Relaxed structures: F-43m GaP(100) on C2/c Y2MoO6(100)

4 cells of GaP(100) on 1 of Y2MoO6(100), with [010] along [001]; the film is strained by +1.0% and −1.8% in the plane and +0.4% along its normal. The learned potential PET-MAD placed the film on the substrate, for up to three pairs of terminations. DFT then relaxed up to 6 Å on each side of the interface, with the rest of the substrate held and the rest of the film rigid, and the same atoms of each slab alone.

The interface (28 Ga, 12 Mo, 72 O, 28 P and 24 Y atoms), relaxed in r2SCAN+rVV10:
164
Lattice="5.3349 0 0 0 10.9804 0 0 0 56" pbc="T T F"
O 3.603 5.005 6.573
O 0.936 5.978 6.576
O 0.017 2.882 6.672
O 2.686 8.1 6.672
Mo 4.388 4.005 7.687
Mo 1.724 6.979 7.686
Y 1.41 1.5 7.864
Y 4.078 9.481 7.864
O 3.019 3.053 8.481
O 0.352 7.928 8.481
O 2.925 0.168 8.691
O 0.258 10.813 8.685
O 5.158 5.09 8.952
O 2.49 5.893 8.954
O 0.397 2.539 9.31
O 3.063 8.442 9.31
Y 1.598 4.097 10.219
Y 4.266 6.885 10.217
Y 4.227 1.208 10.262
Y 1.561 9.774 10.26
O 2.837 2.594 11.363
O 0.168 8.388 11.363
O 3.375 5.149 11.49
O 0.707 5.832 11.489
O 0.273 0.193 11.643
O 2.94 10.788 11.644
O 0.076 3.07 11.888
O 2.744 7.911 11.888
Mo 4.012 3.936 12.641
Mo 1.344 7.044 12.641
Y 1.73 1.275 12.864
Y 4.397 9.706 12.864
O 2.785 3.242 13.801
O 0.117 7.738 13.801
O 4.827 4.932 13.899
O 2.159 6.049 13.899
O 3.52 0.559 14.349
O 0.852 10.422 14.349
O 0.227 2.248 14.447
O 2.895 8.732 14.447
Y 1.282 4.216 15.384
Y 3.95 6.765 15.384
Mo 4.335 1.554 15.607
Mo 1.667 9.427 15.607
O 2.936 2.421 16.36
O 0.268 8.56 16.36
O 2.734 5.289 16.577
O 0.066 5.691 16.577
O 4.976 0.342 16.758
O 2.309 10.639 16.758
O 0.18 2.897 16.866
O 2.848 8.083 16.866
Y 1.448 1.484 17.996
Y 4.116 4.308 17.996
Y 1.448 6.672 17.996
Y 4.116 9.496 17.996
O 2.717 2.897 19.126
O 0.049 8.083 19.126
O 3.255 0.342 19.234
O 0.588 10.639 19.234
O 0.163 5.289 19.415
O 2.831 5.691 19.415
O 5.296 2.421 19.631
O 2.629 8.56 19.631
Mo 3.897 1.554 20.384
Mo 1.23 9.427 20.384
Y 1.615 4.216 20.608
Y 4.282 6.765 20.608
O 2.67 2.248 21.545
O 0.002 8.732 21.545
O 4.712 0.559 21.643
O 2.045 10.422 21.643
O 3.405 4.932 22.092
O 0.738 6.049 22.092
O 0.113 3.242 22.191
O 2.78 7.738 22.191
Y 1.167 1.275 23.128
Y 3.835 9.706 23.128
Mo 4.22 3.936 23.351
Mo 1.553 7.044 23.351
O 2.85 3.059 24.144
O 0.156 7.901 24.115
O 2.63 0.21 24.331
O 5.293 10.79 24.336
O 4.865 5.141 24.513
O 2.216 5.837 24.526
O 0.116 2.599 24.638
O 2.741 8.405 24.636
Y 4.04 1.209 25.704
Y 1.313 4.072 25.748
Y 3.956 6.919 25.74
Y 1.376 9.828 25.717
O 5.245 8.447 26.797
O 2.66 2.654 26.884
O 0.467 5.893 26.872
O 0.022 0.159 27.185
O 3.146 5.192 27.164
O 2.731 10.904 27.161
O 5.262 2.966 27.462
O 2.534 8.043 27.487
Mo 0.963 7.212 28.018
Mo 3.744 3.816 28.122
Y 1.474 1.362 28.229
Y 4.13 9.642 28.272
O 4.993 7.628 29.191
O 1.639 6.001 29.405
O 2.66 3.003 29.542
O 4.843 4.531 29.578
P 1.336 10.22 30.075
P 0.612 5.295 30.403
Ga 2.228 3.748 31.283
Ga 4.569 7.004 31.405
Ga 2.639 8.756 31.544
Ga 0.199 0.338 31.703
P 1.055 2.25 32.695
P 3.641 5.044 32.674
P 3.732 10.437 32.843
P 0.981 7.756 32.871
Ga 2.415 0.911 34.146
Ga 4.984 3.649 34.052
Ga 2.289 6.297 34.148
Ga 5.062 9.116 34.27
P 3.716 2.282 35.504
P 0.979 4.951 35.518
P 3.657 7.704 35.52
P 1.064 10.531 35.542
Ga 5.021 0.876 36.885
Ga 2.354 3.621 36.885
Ga 5.021 6.367 36.885
Ga 2.354 9.112 36.885
P 1.02 2.249 38.25
P 3.688 4.994 38.25
P 1.02 7.739 38.25
P 3.688 10.484 38.25
Ga 2.354 0.876 39.614
Ga 5.021 3.621 39.614
Ga 2.354 6.367 39.614
Ga 5.021 9.112 39.614
P 3.688 2.249 40.979
P 1.02 4.994 40.979
P 3.688 7.739 40.979
P 1.02 10.484 40.979
Ga 5.021 0.876 42.343
Ga 2.354 3.621 42.343
Ga 5.021 6.367 42.343
Ga 2.354 9.112 42.343
P 1.018 2.251 43.715
P 3.687 4.994 43.685
P 1.018 7.742 43.715
P 3.687 10.484 43.685
Ga 2.369 0.856 45.059
Ga 5.006 3.646 45.067
Ga 2.369 6.346 45.059
Ga 5.006 9.137 45.067
P 3.687 2.244 46.432
P 3.687 7.735 46.432
P 1.022 4.998 46.46
P 1.022 10.488 46.46
Ga 0.011 1.206 47.742
Ga 2.037 3.293 47.733
Ga 0.011 6.696 47.742
Ga 2.037 8.784 47.733
P 0.984 2.296 49.431
P 0.984 7.787 49.431

The strained slab of F-43m GaP(100) alone (28 Ga and 28 P atoms), relaxed in r2SCAN+rVV10:
56
Lattice="5.3349 0 0 0 10.9804 0 0 0 33.6" pbc="T T F"
P 0.891 9.599 7.086
P 4.937 5.304 7.899
Ga 4.861 7.777 8.126
Ga 0.111 0.139 8.604
Ga 2.604 8.817 8.575
Ga 1.53 4.24 8.844
P 0.954 2.123 9.693
P 3.642 4.943 9.682
P 3.669 10.474 9.918
P 1.038 7.813 10.011
Ga 4.926 3.497 11.135
Ga 2.365 0.926 11.201
Ga 2.38 6.398 11.227
Ga 5.055 9.168 11.325
P 1.009 4.922 12.501
P 3.668 2.243 12.611
P 3.701 7.744 12.616
P 1.056 10.545 12.626
Ga 5.024 0.875 13.954
Ga 2.357 3.62 13.954
Ga 5.024 6.365 13.954
Ga 2.357 9.11 13.954
P 1.023 2.247 15.319
P 3.69 4.992 15.319
P 1.023 7.737 15.319
P 3.69 10.482 15.319
Ga 2.357 0.875 16.684
Ga 5.024 3.62 16.684
Ga 2.357 6.365 16.684
Ga 5.024 9.11 16.684
P 3.69 2.247 18.048
P 1.023 4.992 18.048
P 3.69 7.737 18.048
P 1.023 10.482 18.048
Ga 5.024 0.875 19.413
Ga 2.357 3.62 19.413
Ga 5.024 6.365 19.413
Ga 2.357 9.11 19.413
P 1.021 2.25 20.785
P 3.689 4.992 20.754
P 1.021 7.74 20.785
P 3.689 10.482 20.754
Ga 2.371 0.854 22.128
Ga 5.008 3.645 22.136
Ga 2.371 6.344 22.128
Ga 5.008 9.135 22.136
P 3.69 2.243 23.502
P 1.025 4.997 23.529
P 3.69 7.733 23.502
P 1.025 10.487 23.529
Ga 0.013 1.204 24.811
Ga 2.039 3.292 24.802
Ga 0.013 6.694 24.811
Ga 2.039 8.782 24.802
P 0.987 2.295 26.5
P 0.987 7.785 26.5

The interface (28 Ga, 12 Mo, 72 O, 28 P and 24 Y atoms), relaxed in r2SCAN+rVV10:
164
Lattice="5.3349 0 0 0 10.9804 0 0 0 56" pbc="T T F"
O 3.603 5.005 7.136
O 0.936 5.978 7.138
O 0.017 2.882 7.235
O 2.686 8.1 7.235
Mo 4.388 4.005 8.249
Mo 1.724 6.979 8.249
Y 1.41 1.5 8.426
Y 4.078 9.481 8.427
O 3.019 3.053 9.044
O 0.352 7.928 9.044
O 0.258 10.813 9.247
O 2.925 0.168 9.253
O 5.158 5.09 9.515
O 2.49 5.893 9.517
O 0.397 2.539 9.873
O 3.063 8.442 9.872
Y 4.227 1.208 10.825
Y 1.598 4.097 10.782
Y 4.266 6.885 10.78
Y 1.561 9.774 10.822
O 2.837 2.594 11.926
O 0.168 8.388 11.926
O 3.375 5.149 12.053
O 0.707 5.832 12.052
O 0.273 0.193 12.206
O 2.94 10.788 12.207
O 0.076 3.07 12.45
O 2.744 7.911 12.45
Mo 4.012 3.936 13.203
Mo 1.344 7.044 13.203
Y 1.73 1.275 13.427
Y 4.397 9.706 13.427
O 2.785 3.242 14.364
O 0.117 7.738 14.364
O 4.827 4.932 14.462
O 2.159 6.049 14.462
O 3.52 0.559 14.911
O 0.852 10.422 14.911
O 0.227 2.248 15.01
O 2.895 8.732 15.01
Y 1.282 4.216 15.946
Y 3.95 6.765 15.946
Mo 4.335 1.554 16.17
Mo 1.667 9.427 16.17
O 2.936 2.421 16.923
O 0.268 8.56 16.923
O 2.734 5.289 17.14
O 0.066 5.691 17.14
O 4.976 0.342 17.321
O 2.309 10.639 17.321
O 0.18 2.897 17.429
O 2.848 8.083 17.429
Y 1.448 1.484 18.559
Y 4.116 4.308 18.559
Y 1.448 6.672 18.559
Y 4.116 9.496 18.559
O 2.717 2.897 19.689
O 0.049 8.083 19.689
O 3.255 0.342 19.797
O 0.588 10.639 19.797
O 0.163 5.289 19.978
O 2.831 5.691 19.978
O 5.296 2.421 20.194
O 2.629 8.56 20.194
Mo 3.897 1.554 20.947
Mo 1.23 9.427 20.947
Y 1.615 4.216 21.171
Y 4.282 6.765 21.171
O 2.67 2.248 22.108
O 0.002 8.732 22.108
O 4.712 0.559 22.206
O 2.045 10.422 22.206
O 3.405 4.932 22.655
O 0.738 6.049 22.655
O 0.113 3.242 22.753
O 2.78 7.738 22.753
Y 1.167 1.275 23.69
Y 3.835 9.706 23.69
Mo 4.22 3.936 23.914
Mo 1.553 7.044 23.914
O 2.819 3.077 24.661
O 0.162 7.918 24.674
O 2.611 0.198 24.924
O 5.282 10.78 24.917
O 4.891 5.143 25.052
O 2.217 5.837 25.051
O 0.055 2.582 25.187
O 2.738 8.398 25.186
Y 3.995 1.203 26.306
Y 1.32 4.055 26.304
Y 4.03 6.912 26.279
Y 1.339 9.787 26.291
O 2.517 2.545 27.35
O 5.262 8.373 27.411
O 3.128 5.091 27.502
O 0.49 5.907 27.51
O 5.305 0.127 27.811
O 2.692 7.941 27.935
O 2.649 10.803 27.862
O 5.194 2.956 28
Mo 1.23 7.142 28.644
Mo 3.795 3.909 28.703
Y 1.426 1.375 28.797
Y 4.148 9.588 28.845
O 4.571 4.907 29.823
O 0.634 8.502 29.829
O 2.693 2.959 29.873
O 1.85 6.157 29.889
Ga 1.501 8.33 31.594
Ga 1.945 3.212 31.67
P 0.357 1.61 31.92
P 3.167 9.844 31.908
P 3.319 4.734 32.446
P 0.144 6.783 32.399
Ga 1.753 0.258 33.385
Ga 4.442 3.009 33.578
Ga 4.367 8.465 33.581
Ga 1.714 5.761 33.805
P 3.084 1.573 34.872
P 0.416 9.897 34.861
P 0.415 4.295 35.056
P 3.058 7.185 35.059
Ga 4.418 0.244 36.29
Ga 1.787 2.94 36.334
Ga 4.406 5.739 36.341
Ga 1.697 8.54 36.338
P 0.409 1.621 37.693
P 3.076 4.366 37.693
P 0.409 7.112 37.693
P 3.076 9.857 37.693
Ga 1.743 0.249 39.058
Ga 4.41 2.994 39.058
Ga 1.743 5.739 39.058
Ga 4.41 8.484 39.058
P 3.076 1.621 40.422
P 0.409 4.366 40.422
P 3.076 7.112 40.422
P 0.409 9.857 40.422
Ga 4.41 0.249 41.787
Ga 1.743 2.994 41.787
Ga 4.41 5.739 41.787
Ga 1.743 8.484 41.787
P 0.409 1.621 43.151
P 3.076 4.366 43.151
P 0.409 7.112 43.151
P 3.076 9.857 43.151
Ga 1.746 0.251 44.511
Ga 4.414 2.996 44.52
Ga 1.746 5.741 44.511
Ga 4.414 8.486 44.52
P 3.071 1.625 45.868
P 0.415 4.373 45.871
P 3.071 7.115 45.868
P 0.415 9.863 45.871
Ga 4.409 0.254 47.253
Ga 1.742 2.997 47.266
Ga 4.409 5.744 47.253
Ga 1.742 8.487 47.266
P 0.219 1.806 48.711
P 3.261 4.195 48.711
P 0.219 7.296 48.711
P 3.261 9.685 48.711
Ga 1.734 0.251 48.846
Ga 1.734 5.741 48.846

The strained slab of F-43m GaP(100) alone (28 Ga and 28 P atoms), relaxed in r2SCAN+rVV10:
56
Lattice="5.3349 0 0 0 10.9804 0 0 0 30.24" pbc="T T F"
Ga 1.75 2.98 6.629
Ga 1.748 8.47 6.629
P 0.228 1.429 6.828
P 3.273 4.53 6.828
P 0.226 6.92 6.829
P 3.271 10.02 6.828
Ga 1.749 0.234 8.276
Ga 4.417 2.979 8.29
Ga 1.749 5.724 8.275
Ga 4.415 8.47 8.29
P 3.081 1.605 9.666
P 0.418 4.354 9.667
P 3.08 7.094 9.666
P 0.417 9.844 9.666
Ga 4.416 0.233 11.028
Ga 1.749 2.979 11.029
Ga 4.416 5.724 11.028
Ga 1.749 8.469 11.029
P 0.415 1.606 12.393
P 3.082 4.351 12.393
P 0.415 7.096 12.393
P 3.082 9.841 12.393
Ga 1.749 0.233 13.757
Ga 4.416 2.978 13.757
Ga 1.749 5.723 13.757
Ga 4.416 8.468 13.757
P 3.082 1.606 15.122
P 0.415 4.351 15.122
P 3.082 7.096 15.122
P 0.415 9.841 15.122
Ga 4.416 0.233 16.486
Ga 1.749 2.978 16.486
Ga 4.416 5.723 16.486
Ga 1.749 8.468 16.486
P 0.415 1.606 17.851
P 3.082 4.351 17.851
P 0.415 7.096 17.851
P 3.082 9.841 17.851
Ga 1.752 0.235 19.211
Ga 4.42 2.981 19.219
Ga 1.752 5.725 19.211
Ga 4.42 8.471 19.219
P 3.077 1.609 20.568
P 0.421 4.357 20.571
P 3.077 7.1 20.568
P 0.421 9.848 20.571
Ga 4.415 0.238 21.953
Ga 1.748 2.981 21.966
Ga 4.415 5.728 21.953
Ga 1.748 8.472 21.966
P 0.225 1.79 23.41
P 3.267 4.179 23.41
P 0.225 7.28 23.41
P 3.267 9.669 23.41
Ga 1.74 0.235 23.546
Ga 1.74 5.725 23.546
